Relaxed structures: Y8Ge5S

One point defect at a time was put into Y8Ge5S: Ge vacancy (site 1 of 2); Ge vacancy (site 2 of 2); Y vacancy (3-fold site). The perfect cell has 28 atoms. Its lattice was held, and the atoms relaxed.

Y8Ge5S (I-4), relaxed in r2SCAN:
{"group": "I-4", "cell": {"a": 8.738, "c": 8.855}, "sites": [["Ge", "2a", 0, 0, 0], ["Ge", "8g", 0.126, 0.7503, 0.3785], ["S", "2d", 0, 0.5, 0.75], ["Y", "8g", 0.0644, 0.8115, 0.694], ["Y", "8g", 0.0702, 0.6867, 0.0651]]}

Y8Ge5S (I-4), relaxed in PBEsol:
{"group": "I-4", "cell": {"a": 8.629, "c": 8.727}, "sites": [["Ge", "2a", 0, 0, 0], ["Ge", "8g", 0.1251, 0.7506, 0.3775], ["S", "2d", 0, 0.5, 0.75], ["Y", "8g", 0.066, 0.8114, 0.6952], ["Y", "8g", 0.0707, 0.6839, 0.0617]]}

Y8Ge5S (I-4), relaxed in r2SCAN+rVV10:
{"group": "I-4", "cell": {"a": 8.706, "c": 8.814}, "sites": [["Ge", "2a", 0, 0, 0], ["Ge", "8g", 0.1259, 0.7503, 0.3782], ["S", "2d", 0, 0.5, 0.75], ["Y", "8g", 0.065, 0.8118, 0.6943], ["Y", "8g", 0.0704, 0.686, 0.064]]}

A neutral Ge vacancy (site 1 of 2) in Y8Ge5S (I-4), 28-atom cell, relaxed in r2SCAN:
{"group": "P-4", "cell": {"a": 8.738, "c": 8.855}, "sites": [["Ge", "1d", 0.5, 0.5, 0.5], ["Ge", "4h", 0.1255, 0.7524, 0.3712], ["Ge", "4h", 0.2485, 0.3682, 0.1218], ["S", "2g", 0, 0.5, 0.7344], ["Y", "4h", 0.0658, 0.6993, 0.0579], ["Y", "4h", 0.0682, 0.8077, 0.681], ["Y", "4h", 0.1865, 0.435, 0.435], ["Y", "4h", 0.3095, 0.4315, 0.8075]]}

A neutral Ge vacancy (site 1 of 2) in Y8Ge5S (I-4), 28-atom cell, relaxed in PBEsol:
{"group": "P-4", "cell": {"a": 8.629, "c": 8.727}, "sites": [["Ge", "1d", 0.5, 0.5, 0.5], ["Ge", "4h", 0.1245, 0.7537, 0.3691], ["Ge", "4h", 0.2483, 0.3721, 0.1222], ["S", "2g", 0, 0.5, 0.7398], ["Y", "4h", 0.0676, 0.6919, 0.0539], ["Y", "4h", 0.0715, 0.8083, 0.6827], ["Y", "4h", 0.1838, 0.4344, 0.4381], ["Y", "4h", 0.3096, 0.4316, 0.8052]]}

A neutral Ge vacancy (site 2 of 2) in Y8Ge5S (I-4), 28-atom cell, relaxed in r2SCAN:
27
Lattice="-8.7377 0 0 0 -8.7377 0 0 0 8.8546" pbc="T T T"
Ge -0.01 -8.725 0.067
Y -8.108 -2.754 0.651
Y -0.754 -6.105 0.849
Ge -6.666 -5.49 1.062
Ge -2.164 -3.342 1.075
Y -3.953 -5.985 1.672
Y -4.896 -2.687 1.73
S -4.262 0 2.407
Y -6.924 -8.224 2.628
Y -1.564 -0.447 2.784
Ge -7.569 -2.162 3.353
Y -1.561 -3.782 3.829
Y -7.032 -4.96 3.886
Ge -4.3 -4.385 4.422
Y -3.854 -7.145 5
Y -4.922 -1.659 5.004
Ge -6.649 -7.631 5.434
Ge -2.149 -1.02 5.539
Y -8.161 -1.653 6.128
Y -0.629 -7.078 6.176
S -0.017 -4.394 6.163
Y -6.054 -4.897 7.145
Y -2.692 -3.827 7.114
Ge -3.317 -6.553 7.773
Ge -5.473 -2.168 7.793
Y -6.068 -8.095 8.157
Y -2.75 -0.603 8.355

A neutral Ge vacancy (site 2 of 2) in Y8Ge5S (I-4), 28-atom cell, relaxed in PBEsol:
27
Lattice="-8.6291 0 0 0 -8.6291 0 0 0 8.7272" pbc="T T T"
Ge -0.017 -8.618 0.049
Y -8.006 -2.743 0.597
Y -0.751 -6.005 0.786
Ge -6.588 -5.417 1.059
Ge -2.145 -3.284 1.069
Y -3.893 -5.889 1.662
Y -4.859 -2.645 1.721
S -4.192 -8.612 2.355
Y -6.835 -8.111 2.569
Y -1.531 -0.491 2.735
Ge -7.488 -2.137 3.294
Y -1.519 -3.734 3.794
Y -6.963 -4.908 3.856
Ge -4.243 -4.338 4.363
Y -3.793 -7.086 4.908
Y -4.869 -1.618 4.907
Ge -6.569 -7.546 5.353
Ge -2.124 -1.021 5.471
Y -0.633 -6.98 6.099
S -0.007 -4.328 6.132
Y -8.048 -1.632 6.054
Y -5.977 -4.853 7.03
Y -2.655 -3.76 7.003
Ge -3.28 -6.467 7.659
Ge -5.398 -2.145 7.673
Y -5.969 -7.988 8.063
Y -2.748 -0.604 8.259

A neutral Y vacancy (3-fold site) in Y8Ge5S (I-4), 28-atom cell, relaxed in r2SCAN:
27
Lattice="-8.7377 0 0 0 -8.7377 0 0 0 8.8546" pbc="T T T"
Ge -8.716 -0.113 0.097
Y -0.587 -6.1 0.253
Y -8.168 -2.824 0.538
Ge -6.569 -5.503 1.102
Ge -2.221 -3.285 1.074
Y -4.952 -2.778 1.713
Y -3.782 -6.068 1.827
S -4.381 -0.067 1.999
Y -7.091 -8.206 2.7
Y -1.649 -0.559 2.689
Ge -1.053 -6.555 3.226
Ge -7.668 -2.214 3.384
Y -1.65 -3.76 3.813
Y -7.159 -5.054 3.896
Ge -4.38 -4.398 4.472
Y -5.076 -1.604 5.044
Y -3.398 -7.076 5.195
Ge -6.373 -7.595 5.46
Ge -2.312 -1.199 5.458
Y -8.309 -1.275 6.101
S -8.706 -4.153 6.788
Y -2.727 -3.788 7.141
Y -6.012 -4.919 7.159
Ge -5.462 -2.196 7.797
Ge -3.36 -6.494 7.918
Y -5.985 -8.15 8.27
Y -2.744 -0.57 8.264

A neutral Y vacancy (3-fold site) in Y8Ge5S (I-4), 28-atom cell, relaxed in PBEsol:
27
Lattice="-8.6291 0 0 0 -8.6291 0 0 0 8.7272" pbc="T T T"
Ge -8.611 -0.117 0.101
Y -0.587 -6.012 0.203
Y -8.061 -2.814 0.51
Ge -6.488 -5.433 1.092
Ge -2.19 -3.279 1.06
Y -4.899 -2.748 1.693
Y -3.731 -6.01 1.842
S -4.325 -0.08 1.985
Y -1.633 -0.57 2.642
Y -6.994 -8.082 2.652
Ge -1.013 -6.477 3.181
Ge -7.581 -2.175 3.32
Y -1.606 -3.709 3.789
Y -7.084 -4.971 3.87
Ge -4.323 -4.332 4.417
Y -5.017 -1.549 4.926
Y -3.341 -6.991 5.116
Ge -6.296 -7.479 5.392
Ge -2.282 -1.177 5.388
Y -8.189 -1.28 6.024
S -8.602 -4.114 6.636
Y -5.945 -4.857 7.048
Y -2.696 -3.732 7.021
Ge -5.395 -2.164 7.668
Ge -3.34 -6.406 7.819
Y -5.902 -8.042 8.183
Y -2.735 -0.578 8.17

A neutral Y vacancy (3-fold site) in Y8Ge5S (I-4), 28-atom cell, relaxed in r2SCAN+rVV10:
27
Lattice="-8.706 0 0 0 -8.706 0 0 0 8.8145" pbc="T T T"
Ge -8.685 -0.114 0.096
Y -0.587 -6.076 0.239
Y -8.135 -2.819 0.528
Ge -6.546 -5.482 1.1
Ge -2.211 -3.281 1.069
Y -4.939 -2.773 1.709
Y -3.765 -6.046 1.827
S -4.365 -0.07 2.01
Y -7.067 -8.168 2.685
Y -1.641 -0.564 2.675
Ge -1.042 -6.534 3.215
Ge -7.641 -2.203 3.363
Y -1.635 -3.746 3.807
Y -7.141 -5.031 3.893
Ge -4.363 -4.38 4.453
Y -5.058 -1.589 5.007
Y -3.381 -7.054 5.169
Ge -6.352 -7.561 5.439
Ge -2.304 -1.193 5.436
Y -8.275 -1.263 6.073
S -8.676 -4.146 6.728
Y -5.988 -4.903 7.124
Y -2.722 -3.772 7.104
Ge -5.444 -2.185 7.758
Ge -3.351 -6.473 7.885
Y -5.961 -8.117 8.241
Y -2.74 -0.574 8.234
